Relaxed structures from a DFT study of interstitial O in amorphous In-Ga-Zn oxide (In:Ga:Zn = 1:1:2)

They can include metastable forms and reference structures, such as a clean host or a free molecule. Learned potentials proposed many of the starting structures, and made any amorphous part.

A periodic cell (Ga18In18O91Zn36), relaxed in r2SCAN:
163
Lattice="12.7258 0 0 0 12.7258 0 0 0 12.7258" pbc="T T T"
In 6.532 5.893 0.011
In 3.46 2.211 0.141
Zn 10.806 7.276 0.112
O 4.365 4.083 0.204
Ga 0.677 8.862 0.231
O 12.45 1.03 0.345
O 9.931 2.423 0.386
O 9.977 12.204 0.365
Zn 0.742 5.571 0.539
O 7.619 7.674 0.561
O 12.337 10.33 0.745
O 2.335 8.421 0.774
O 12.588 7.337 0.947
Ga 8.321 3.105 0.975
In 0.95 12.119 1.048
O 7.007 1.786 1.05
O 12.287 4.267 1.294
O 2.187 1.173 1.415
Zn 3.581 9.707 1.462
Zn 8.472 11.585 1.498
Zn 10.77 0.892 1.645
O 2.508 5.488 1.585
O 9.505 9.739 1.599
Zn 0.435 2.484 1.72
O 5.594 9.724 1.818
O 5.621 5.824 1.971
Ga 8.796 8.063 1.967
Ga 4.177 4.655 2.081
O 10.256 6.877 2.091
Zn 10.724 4.924 2.321
Zn 2.372 7.254 2.375
O 2.382 10.956 2.363
O 4.299 2.757 2.525
O 8.975 4.025 2.451
Zn 5.869 1.52 2.588
In 11.16 10.656 2.591
O 4.945 12.617 2.712
Zn 3.09 0.038 2.81
Zn 12.041 7.475 2.846
In 5.736 7.728 2.825
O 11.698 1.942 2.963
O 0.004 12.077 2.957
Ga 5.783 11.058 3.143
O 9.988 12.3 3.079
O 3.754 8.265 3.198
O 7.505 11.604 3.2
O 7.715 7.967 3.419
O 1.464 2.845 3.505
O 11.993 9.145 3.736
O 6.98 2.369 3.914
O 1.016 6.857 3.86
Ga 3.252 2.916 4.039
O 3.503 4.795 3.995
Ga 8.175 3.815 4.054
In 1.054 4.781 4.112
Zn 0.327 1.018 4.164
O 11.586 4.805 4.152
In 1.141 10.718 4.18
Ga 8.871 11.744 4.409
Zn 10.99 2.868 4.46
O 2.128 0.001 4.556
O 5.286 10.381 4.739
O 7.205 5.096 4.825
O 5.579 7.362 5.04
O 6.613 2.195 5.336
O 9.256 2.949 5.27
In 7.709 7.045 5.303
In 4.013 8.797 5.278
O 9.393 10.234 5.343
Zn 4.408 5.835 5.381
O 1.971 9.266 5.41
Zn 11.013 5.853 5.645
O 3.378 2.278 5.727
Ga 1.359 7.503 5.671
O 12.372 10.911 5.665
O 12.185 1.925 5.783
O 9.777 7.291 5.786
In 11.191 9.152 5.796
O 8.73 12.724 5.979
Ga 3.02 0.493 6.102
O 1.379 4.585 6.145
Ga 8.206 1.721 6.372
Zn 6.504 3.971 6.367
O 3.003 7.022 6.403
O 12.39 7.361 6.374
Zn 5.715 11.074 6.469
O 4.658 12.626 6.749
Zn 10.983 1.08 6.933
O 4.888 4.771 6.913
Zn 0.049 3.419 6.968
O 4.462 9.62 7.244
In 3.045 3.759 7.291
O 11.129 4.621 7.286
In 9.129 11.012 7.322
Zn 0.252 11.599 7.308
O 1.863 0.001 7.423
O 7.495 7.368 7.401
O 7.935 4.596 7.559
O 7.09 10.4 7.677
O 6.921 1.72 7.77
O 9.525 2.017 7.778
Zn 9.34 7.677 7.759
Zn 6.13 8.662 7.832
O 11.126 12.172 7.849
O 10.339 9.354 7.925
Ga 9.556 3.855 8.025
Zn 12.015 6.299 8.1
Ga 5.337 0.843 8.188
O 1.281 2.905 8.399
Zn 3.401 6.707 8.375
In 2.891 10.2 8.391
O 4.027 2.08 8.544
O 0.872 10.246 8.573
In 6.705 5.779 8.83
O 5.27 7.3 8.957
O 3.237 4.892 9.128
O 0.839 6.109 9.054
In 2.232 1.112 9.237
O 10.5 6.968 9.187
Zn 7.859 0.922 9.277
O 8.805 11.903 9.289
O 2.943 8.386 9.61
Zn 6.983 10.961 9.64
Ga 10.625 12.248 9.612
O 6.029 12.615 9.61
O 3.211 11.833 9.726
O 9.42 4.081 9.862
Zn 10.986 8.92 9.856
Zn 4.365 3.501 10.01
O 6.086 4.234 10.096
In 1.352 4.295 10.081
O 0.552 0.313 10.174
Ga 9.646 5.826 10.424
Zn 1.344 7.41 10.353
O 10.683 1.085 10.519
O 7.924 6.531 10.502
O 11.301 10.825 10.541
In 0.715 10.925 10.528
Zn 7.72 3.503 10.735
In 4.744 8.423 10.724
O 6.723 9.423 10.805
O 2.77 2.608 10.909
O 7.719 1.549 11.137
O 0.334 8.846 11.131
O 12.563 3.269 11.159
Ga 12.356 1.463 11.259
Zn 8.154 8.257 11.434
Ga 3.713 11.748 11.491
O 1.665 5.816 11.594
O 10.048 8.652 11.643
Zn 9.405 0.904 11.934
O 10.632 5.635 11.924
O 4.876 6.879 12.043
O 4.391 10.123 12.027
O 1.974 11.423 12.124
O 4.633 0.532 12.208
Ga 6.499 0.683 12.296
Zn 11.143 3.836 12.353
Zn 3.397 5.729 12.362
Zn 10.541 10.44 12.401
O 7.807 4.355 12.502
Zn 6.23 10.159 12.706
O 7.2 11.782 12.721

A periodic cell (Ga18In18O91Zn36), relaxed in HSE06:
163
Lattice="12.7258 0 0 0 12.7258 0 0 0 12.7258" pbc="T T T"
O 7.184 11.785 0.042
In 3.443 2.189 0.1
In 6.544 5.907 0.074
Zn 10.817 7.275 0.101
O 4.347 4.037 0.233
Ga 0.696 8.876 0.237
O 12.462 1.029 0.345
O 9.922 2.431 0.378
O 9.974 12.202 0.356
Zn 0.754 5.585 0.541
O 7.643 7.661 0.567
O 12.35 10.34 0.744
O 2.336 8.437 0.81
O 12.596 7.352 0.939
Ga 8.318 3.106 0.976
O 7.007 1.792 1.076
In 0.964 12.131 1.051
O 12.281 4.28 1.279
O 2.2 1.185 1.408
Zn 3.573 9.694 1.543
Zn 8.486 11.571 1.514
Zn 10.778 0.887 1.633
O 2.523 5.497 1.566
O 9.514 9.733 1.61
Zn 0.419 2.501 1.724
O 5.588 9.724 1.835
O 5.59 5.837 1.984
Ga 8.803 8.065 1.978
Ga 4.161 4.639 2.089
O 10.26 6.883 2.081
Zn 10.719 4.928 2.317
Zn 2.377 7.241 2.387
O 2.374 10.978 2.376
O 8.965 4.026 2.451
Zn 5.859 1.536 2.616
O 4.305 2.771 2.587
In 11.174 10.653 2.571
O 4.957 12.616 2.732
Zn 3.102 0.051 2.811
Zn 12.042 7.491 2.835
In 5.732 7.728 2.854
O 0.004 12.078 2.948
O 11.689 1.943 2.959
O 9.995 12.278 3.063
O 3.761 8.256 3.211
Ga 5.797 11.062 3.155
O 7.516 11.6 3.23
O 7.708 7.95 3.416
O 1.449 2.868 3.505
O 11.971 9.154 3.734
O 1.005 6.849 3.859
O 6.975 2.374 3.954
O 3.455 4.818 3.991
Ga 3.228 2.942 4.059
Ga 8.173 3.814 4.054
In 1.033 4.785 4.141
O 11.579 4.811 4.148
Zn 0.322 1.034 4.162
In 1.139 10.752 4.184
Ga 8.896 11.753 4.413
Zn 10.988 2.874 4.461
O 2.123 0.015 4.555
O 5.288 10.369 4.739
O 7.216 5.105 4.818
O 5.575 7.37 5.051
O 6.623 2.211 5.343
O 9.251 2.957 5.267
In 7.709 7.042 5.299
In 4.007 8.806 5.28
Zn 4.37 5.855 5.374
O 1.976 9.273 5.356
O 9.401 10.251 5.357
Zn 11.007 5.853 5.648
Ga 1.349 7.533 5.649
O 3.351 2.284 5.732
O 12.392 10.893 5.677
O 12.161 1.915 5.781
O 9.774 7.298 5.763
In 11.189 9.163 5.786
O 8.817 0.034 5.974
Ga 3.002 0.504 6.107
O 1.358 4.568 6.154
Ga 8.204 1.733 6.384
Zn 6.485 4.007 6.359
O 2.982 7.048 6.396
O 12.39 7.379 6.365
Zn 5.69 11.071 6.47
O 4.638 12.625 6.738
Zn 10.916 1.032 6.871
O 4.837 4.754 6.87
Zn 0.032 3.392 6.976
O 4.452 9.611 7.247
In 3.019 3.75 7.287
O 11.121 4.631 7.284
In 9.127 11.012 7.323
Zn 0.265 11.592 7.324
O 1.833 0.051 7.418
O 7.506 7.361 7.384
O 7.924 4.594 7.558
Zn 9.354 7.674 7.733
O 7.093 10.398 7.658
O 6.926 1.668 7.772
O 9.529 2.035 7.764
Zn 6.138 8.649 7.801
O 11.131 12.163 7.848
O 10.33 9.36 7.911
Ga 9.55 3.859 8.018
Zn 12.03 6.302 8.087
Ga 5.325 0.828 8.176
O 1.275 2.91 8.409
Zn 3.437 6.694 8.361
In 2.92 10.162 8.447
O 4.019 2.063 8.533
O 0.913 10.252 8.587
In 6.746 5.79 8.853
O 5.301 7.292 8.952
O 3.223 4.885 9.107
O 0.813 6.099 9.091
In 2.221 1.117 9.228
O 10.509 6.977 9.171
Zn 7.814 0.881 9.305
O 8.811 11.89 9.284
O 2.982 8.352 9.619
Zn 6.982 10.937 9.623
Ga 10.63 12.246 9.601
O 6.007 12.579 9.587
O 3.202 11.826 9.722
O 9.407 4.095 9.85
Zn 10.963 8.933 9.838
Zn 4.369 3.501 9.962
O 6.096 4.219 10.046
In 1.351 4.294 10.079
O 0.568 0.311 10.188
Ga 9.667 5.831 10.405
Zn 1.365 7.399 10.37
O 10.692 1.066 10.525
O 7.956 6.543 10.482
O 11.317 10.825 10.525
In 0.724 10.931 10.532
Zn 7.711 3.507 10.744
In 4.779 8.393 10.728
O 6.732 9.415 10.812
O 2.773 2.602 10.89
O 0.387 8.864 11.143
O 7.697 1.539 11.154
O 12.571 3.256 11.151
Ga 12.361 1.456 11.259
Zn 8.165 8.25 11.442
Ga 3.715 11.74 11.481
O 1.688 5.794 11.594
O 10.06 8.662 11.637
Zn 9.405 0.913 11.93
O 10.625 5.637 11.914
O 4.907 6.836 12.017
O 4.397 10.111 11.976
O 1.978 11.44 12.126
O 4.636 0.523 12.204
Ga 6.498 0.685 12.342
Zn 11.154 3.841 12.338
Zn 3.419 5.699 12.368
Zn 10.563 10.45 12.388
O 7.767 4.35 12.516
Zn 6.201 10.177 12.707

A periodic cell (Ga18In18O91Zn36, charge -1, net moment 1 μB), relaxed in r2SCAN:
163
Lattice="12.7258 0 0 0 12.7258 0 0 0 12.7258" pbc="T T T"
In 6.533 5.946 0.034
Zn 6.292 10.119 0.024
In 3.492 2.223 0.135
Zn 10.812 7.202 0.103
O 7.207 11.802 0.133
O 9.923 12.181 0.209
O 12.436 0.96 0.33
O 4.361 4.088 0.273
Ga 0.649 8.803 0.321
O 9.907 2.403 0.376
O 7.519 7.797 0.525
Zn 0.746 5.578 0.617
O 12.328 10.32 0.762
O 2.33 8.473 0.856
Ga 8.306 3.121 0.992
O 12.56 7.301 1.063
In 0.962 12.109 1.099
O 7.005 1.815 1.189
O 12.257 4.226 1.26
O 2.18 1.254 1.434
Zn 3.61 9.753 1.508
Zn 8.56 11.655 1.505
Zn 10.828 0.894 1.554
O 2.538 5.545 1.622
O 9.496 9.749 1.551
Zn 0.48 2.546 1.765
O 10.129 6.825 1.95
Ga 8.765 8.071 1.92
O 5.646 9.806 1.858
O 5.614 5.891 1.983
Ga 4.197 4.692 2.141
Zn 10.67 4.866 2.331
O 2.446 11.073 2.38
O 8.899 4.022 2.473
Zn 2.406 7.314 2.453
In 11.177 10.533 2.633
O 4.417 2.816 2.682
O 5.037 0.01 2.831
Zn 3.179 0.154 2.801
In 5.749 7.801 2.849
O 9.957 12.251 2.802
Zn 6.056 1.628 2.935
O 11.708 1.924 2.945
Zn 11.948 7.238 3.043
O 12.687 12.04 2.982
O 3.794 8.397 3.207
Ga 5.864 11.141 3.165
O 7.601 11.699 3.171
O 7.74 7.929 3.418
O 1.448 2.961 3.548
O 11.904 9.009 3.768
O 11.721 5.396 3.921
O 3.481 4.871 4.049
O 1.217 6.994 3.991
Ga 3.24 2.999 4.091
Ga 8.105 3.83 4.115
Zn 0.362 1.124 4.219
In 1.067 4.922 4.221
In 1.21 10.821 4.212
O 7.27 2.189 4.332
Zn 10.699 2.449 4.447
O 2.118 0.119 4.52
Ga 8.921 11.987 4.466
O 5.453 10.396 4.747
O 6.957 5.022 4.833
O 5.573 7.404 5.036
O 9.599 0.912 5.159
O 9.582 3.779 5.21
In 7.663 6.947 5.3
In 4.095 8.911 5.305
O 9.578 10.468 5.311
Zn 4.399 5.904 5.431
O 2.081 9.433 5.469
Zn 10.599 5.433 5.552
O 12.438 10.911 5.662
O 12.17 1.93 5.815
O 3.361 2.335 5.769
O 9.749 7.172 5.769
Ga 1.415 7.681 5.751
In 11.223 9.159 5.822
Ga 7.925 1.416 5.981
Ga 2.997 0.534 6.093
O 7.686 12.28 6.057
O 1.327 4.603 6.237
Zn 5.962 11.227 6.426
Zn 6.456 3.982 6.494
O 3.038 7.127 6.477
O 12.495 7.581 6.522
O 4.631 12.643 6.644
Zn 10.779 1.02 6.791
O 6.589 2.133 7.044
Zn 0.014 3.366 7.014
O 4.837 4.867 6.988
In 3.002 3.821 7.337
O 4.505 9.724 7.251
In 9.027 10.957 7.314
Zn 0.229 11.628 7.326
O 11.106 4.539 7.357
O 7.429 7.373 7.373
O 1.902 12.691 7.439
O 7.966 4.743 7.539
O 9.187 1.923 7.705
Zn 9.304 7.599 7.691
Zn 6.072 8.664 7.845
O 7.095 10.281 7.817
O 11.083 12.174 7.802
Ga 5.35 1.057 7.9
Zn 12.006 6.298 7.95
O 10.269 9.321 7.88
Ga 9.462 3.781 7.963
O 1.278 2.887 8.446
Zn 3.433 6.755 8.405
In 2.918 10.302 8.355
O 4.01 2.143 8.515
O 0.902 10.299 8.601
In 6.695 5.822 8.843
O 5.266 7.335 9.031
Zn 8.043 1.028 9.113
O 0.677 6.086 9.146
O 10.459 6.935 9.127
O 6.305 0.148 9.156
O 3.179 4.95 9.186
In 2.274 1.1 9.251
O 8.832 11.896 9.297
O 2.927 8.449 9.63
Zn 6.964 11.084 9.615
Ga 10.648 12.186 9.579
O 3.372 11.882 9.748
O 9.358 4.009 9.827
Zn 10.881 8.868 9.788
Zn 4.333 3.538 10.006
O 6.079 4.198 10.01
In 1.298 4.309 10.104
O 0.587 0.255 10.167
Zn 1.334 7.398 10.35
Ga 9.643 5.772 10.354
O 10.71 1.045 10.473
O 7.924 6.517 10.523
O 11.303 10.755 10.511
In 0.713 10.853 10.578
Zn 7.67 3.487 10.75
In 4.714 8.48 10.762
O 6.711 9.535 10.826
O 2.796 2.592 10.919
O 7.663 1.523 11.146
Ga 12.382 1.405 11.235
O 12.575 3.205 11.178
O 0.376 8.819 11.218
Zn 8.131 8.281 11.373
Ga 3.717 11.753 11.543
O 1.648 5.803 11.644
O 10.04 8.598 11.613
Zn 9.384 0.949 11.84
O 10.646 5.593 11.844
O 4.862 6.878 12.023
O 4.404 10.146 12.116
O 1.976 11.481 12.138
O 4.681 0.532 12.234
Zn 11.151 3.817 12.334
Zn 3.384 5.747 12.409
Zn 10.551 10.362 12.386
Ga 6.531 0.731 12.46
O 7.745 4.348 12.508

A periodic cell (Ga18In18O91Zn36, charge -1, net moment 1 μB), relaxed in HSE06:
163
Lattice="12.7258 0 0 0 12.7258 0 0 0 12.7258" pbc="T T T"
Zn 6.261 10.162 0.018
In 3.472 2.203 0.092
In 6.538 5.95 0.089
Zn 10.811 7.197 0.095
O 7.213 11.815 0.129
O 12.469 0.969 0.324
O 4.336 4.048 0.299
Ga 0.659 8.802 0.313
O 9.944 12.185 0.251
O 9.903 2.412 0.375
O 7.539 7.769 0.538
Zn 0.755 5.588 0.617
O 12.336 10.313 0.745
O 2.324 8.486 0.882
Ga 8.304 3.122 0.992
O 12.56 7.307 1.052
In 0.972 12.116 1.098
O 7.005 1.819 1.187
O 12.259 4.229 1.247
O 2.199 1.266 1.429
Zn 10.854 0.905 1.537
Zn 3.604 9.751 1.548
Zn 8.564 11.642 1.508
O 2.547 5.553 1.612
O 9.5 9.736 1.556
Zn 0.476 2.553 1.766
O 10.129 6.821 1.942
Ga 8.77 8.063 1.934
O 5.646 9.81 1.862
O 5.588 5.899 1.995
Ga 4.184 4.681 2.147
Zn 10.669 4.865 2.326
O 2.449 11.101 2.383
O 8.891 4.021 2.472
Zn 2.41 7.31 2.463
In 11.196 10.5 2.597
O 4.433 2.839 2.741
O 5.055 0.009 2.849
Zn 3.198 0.169 2.792
O 9.97 12.222 2.827
Zn 6.053 1.642 2.936
In 5.75 7.801 2.867
O 11.724 1.905 2.955
Zn 11.937 7.233 3.041
O 12.673 12.002 2.951
O 3.809 8.39 3.209
Ga 5.878 11.141 3.168
O 7.626 11.679 3.175
O 7.733 7.912 3.42
O 1.45 2.985 3.555
O 11.832 8.99 3.778
O 11.722 5.387 3.917
O 3.446 4.897 4.045
O 1.203 6.991 3.987
Ga 3.235 3.031 4.114
Ga 8.102 3.828 4.116
In 1.054 4.932 4.24
In 1.212 10.874 4.214
Zn 0.399 1.208 4.251
O 7.283 2.187 4.33
O 2.114 0.147 4.516
Zn 10.69 2.418 4.45
Ga 8.907 11.963 4.498
O 5.461 10.393 4.745
O 6.965 5.021 4.837
O 5.57 7.415 5.043
O 9.59 0.888 5.162
O 9.58 3.765 5.196
In 7.655 6.935 5.303
In 4.093 8.926 5.296
Zn 4.37 5.927 5.426
O 2.087 9.44 5.393
O 9.572 10.467 5.352
Zn 10.586 5.418 5.542
Ga 1.408 7.715 5.728
O 12.461 10.898 5.671
O 12.15 1.94 5.833
O 3.342 2.345 5.774
O 9.732 7.149 5.758
In 11.227 9.18 5.826
Ga 7.916 1.413 5.976
Ga 2.989 0.551 6.099
O 7.679 12.278 6.066
O 1.314 4.596 6.237
Zn 5.948 11.232 6.427
Zn 6.431 3.992 6.507
O 3.022 7.16 6.468
O 12.5 7.61 6.519
O 4.615 12.647 6.645
Zn 10.763 1.007 6.794
O 6.577 2.13 7.026
Zn 12.723 3.372 7.03
O 4.788 4.854 6.954
O 4.492 9.713 7.245
In 2.977 3.816 7.335
In 9.008 10.942 7.33
Zn 0.25 11.629 7.334
O 1.863 0.042 7.425
O 11.089 4.545 7.356
O 7.435 7.369 7.364
O 7.951 4.741 7.543
O 9.174 1.927 7.7
Zn 9.316 7.589 7.666
Zn 6.072 8.652 7.822
O 7.082 10.281 7.82
O 11.098 12.174 7.808
Ga 5.346 1.059 7.893
Zn 12.018 6.309 7.942
O 10.259 9.323 7.876
Ga 9.448 3.784 7.958
Zn 3.467 6.74 8.384
In 2.956 10.25 8.421
O 4 2.134 8.504
O 1.273 2.901 8.454
O 0.951 10.315 8.612
In 6.734 5.836 8.866
O 5.29 7.326 9.032
O 6.304 0.147 9.142
Zn 8.04 1.018 9.115
O 10.464 6.938 9.115
In 2.264 1.108 9.238
O 3.166 4.948 9.171
O 0.657 6.081 9.167
O 8.839 11.889 9.29
O 2.965 8.421 9.645
Zn 6.961 11.081 9.613
Ga 10.653 12.181 9.574
O 3.373 11.874 9.743
O 9.348 4.017 9.817
Zn 10.861 8.869 9.781
Zn 4.336 3.543 9.962
O 6.088 4.193 9.972
In 1.294 4.313 10.099
O 0.6 0.256 10.171
Ga 9.661 5.773 10.338
Zn 1.351 7.386 10.357
O 10.717 1.018 10.493
O 7.953 6.525 10.507
O 11.312 10.754 10.504
In 0.712 10.861 10.579
Zn 7.661 3.499 10.76
In 4.744 8.449 10.775
O 6.709 9.528 10.836
O 2.799 2.586 10.897
Ga 12.391 1.401 11.232
O 7.663 1.523 11.15
O 12.578 3.197 11.156
O 0.416 8.831 11.214
Zn 8.13 8.271 11.391
Ga 3.71 11.746 11.535
O 1.665 5.786 11.642
O 10.041 8.604 11.609
O 10.639 5.59 11.836
Zn 9.384 0.947 11.854
O 4.886 6.84 12.009
O 4.396 10.136 12.087
O 1.971 11.493 12.133
O 4.68 0.524 12.227
Zn 11.166 3.818 12.319
Zn 3.397 5.721 12.416
Zn 10.563 10.364 12.38
Ga 6.529 0.737 12.463
O 7.712 4.347 12.523

A periodic cell (Ga18In18O91Zn36, charge -1, net moment 1 μB), relaxed in HSE06:
163
Lattice="12.7258 0 0 0 12.7258 0 0 0 12.7258" pbc="T T T"
Zn 6.248 10.171 0.012
In 3.469 2.203 0.092
In 6.534 5.946 0.087
Zn 10.81 7.206 0.095
O 7.207 11.815 0.082
O 12.493 0.993 0.32
O 4.332 4.048 0.298
Ga 0.664 8.797 0.302
O 9.966 12.197 0.28
O 9.902 2.417 0.365
O 7.539 7.76 0.541
Zn 0.751 5.586 0.614
O 12.342 10.308 0.735
O 2.328 8.486 0.876
Ga 8.302 3.119 0.987
O 12.561 7.309 1.049
In 0.974 12.12 1.097
O 7 1.818 1.178
O 12.255 4.227 1.244
O 2.211 1.256 1.435
Zn 10.856 0.903 1.508
Zn 3.606 9.754 1.548
Zn 8.551 11.605 1.48
O 2.542 5.553 1.611
O 9.495 9.731 1.562
Zn 0.466 2.546 1.756
O 10.132 6.819 1.943
Ga 8.768 8.053 1.935
O 5.658 9.818 1.864
O 5.585 5.899 1.995
Ga 4.181 4.681 2.145
Zn 10.666 4.861 2.322
O 2.444 11.1 2.384
O 8.891 4.014 2.47
Zn 2.41 7.313 2.459
In 11.207 10.466 2.579
O 4.434 2.838 2.739
Zn 3.208 0.161 2.794
O 5.066 0.004 2.86
Zn 6.058 1.642 2.932
O 11.713 1.884 2.949
In 5.753 7.801 2.863
O 12.657 11.988 2.941
O 10.002 12.2 2.887
Zn 11.94 7.223 3.041
O 3.811 8.396 3.202
Ga 5.904 11.143 3.174
O 7.654 11.701 3.175
O 7.733 7.911 3.423
O 1.445 2.981 3.548
O 11.828 8.975 3.785
O 11.723 5.38 3.915
O 3.441 4.894 4.042
O 1.206 6.992 3.984
Ga 3.233 3.027 4.108
Ga 8.104 3.827 4.115
In 1.057 4.932 4.236
In 1.206 10.877 4.216
Zn 0.407 1.227 4.254
O 7.282 2.186 4.332
Zn 10.683 2.408 4.445
O 2.108 0.146 4.513
Ga 8.9 11.948 4.534
O 5.486 10.386 4.747
O 6.969 5.022 4.836
O 5.567 7.412 5.038
O 9.586 0.883 5.172
O 9.581 3.76 5.195
In 7.654 6.937 5.306
In 4.098 8.929 5.29
Zn 4.366 5.927 5.423
O 2.09 9.443 5.388
O 9.554 10.448 5.38
Zn 10.586 5.415 5.54
Ga 1.409 7.718 5.725
O 12.453 10.895 5.67
O 12.147 1.943 5.831
O 3.338 2.341 5.769
O 9.732 7.147 5.763
In 11.222 9.174 5.832
Ga 7.914 1.414 5.981
Ga 2.988 0.547 6.097
O 7.676 12.279 6.085
O 1.316 4.593 6.232
Zn 5.946 11.228 6.437
Zn 6.431 3.993 6.504
O 3.022 7.162 6.465
O 12.502 7.61 6.518
O 4.613 12.645 6.647
Zn 10.761 1.013 6.799
O 4.786 4.853 6.948
O 6.574 2.132 7.028
Zn 12.722 3.375 7.028
O 4.492 9.714 7.24
In 2.978 3.813 7.332
Zn 0.245 11.628 7.332
O 1.861 0.039 7.422
O 11.089 4.547 7.356
O 7.434 7.373 7.365
In 9.005 10.934 7.356
O 7.949 4.743 7.543
O 9.173 1.93 7.705
Zn 9.315 7.586 7.673
Zn 6.071 8.653 7.83
O 7.076 10.282 7.839
O 11.095 12.175 7.809
Ga 5.346 1.058 7.894
Zn 12.017 6.31 7.942
O 10.262 9.318 7.89
Ga 9.448 3.786 7.959
O 1.273 2.9 8.449
Zn 3.464 6.739 8.38
In 2.955 10.253 8.415
O 3.999 2.134 8.502
O 0.951 10.316 8.608
In 6.732 5.836 8.867
O 5.285 7.322 9.03
O 6.301 0.151 9.147
Zn 8.04 1.021 9.122
O 10.468 6.936 9.119
In 2.263 1.108 9.235
O 3.169 4.946 9.167
O 0.668 6.083 9.154
O 8.839 11.892 9.304
O 2.964 8.424 9.641
Zn 6.958 11.086 9.631
Ga 10.657 12.19 9.576
O 3.37 11.874 9.741
O 9.349 4.021 9.817
Zn 10.866 8.869 9.789
Zn 4.336 3.542 9.962
O 6.088 4.193 9.972
In 1.296 4.316 10.094
O 0.598 0.26 10.166
Ga 9.659 5.775 10.341
Zn 1.351 7.387 10.349
O 10.717 1.026 10.494
O 7.953 6.529 10.505
O 11.316 10.761 10.501
In 0.714 10.864 10.573
Zn 7.664 3.499 10.759
In 4.739 8.447 10.775
O 6.699 9.52 10.837
O 2.796 2.589 10.896
O 7.669 1.528 11.147
O 12.573 3.207 11.146
Ga 12.393 1.411 11.226
O 0.412 8.829 11.205
Zn 8.128 8.274 11.396
Ga 3.707 11.748 11.534
O 1.661 5.789 11.638
O 10.038 8.618 11.615
O 10.637 5.597 11.838
Zn 9.383 0.93 11.859
O 4.883 6.839 12.009
O 4.385 10.135 12.089
O 1.967 11.495 12.13
O 4.673 0.527 12.222
Zn 11.16 3.821 12.312
Ga 6.525 0.738 12.45
Zn 3.392 5.722 12.416
Zn 10.567 10.39 12.371
O 7.713 4.348 12.521
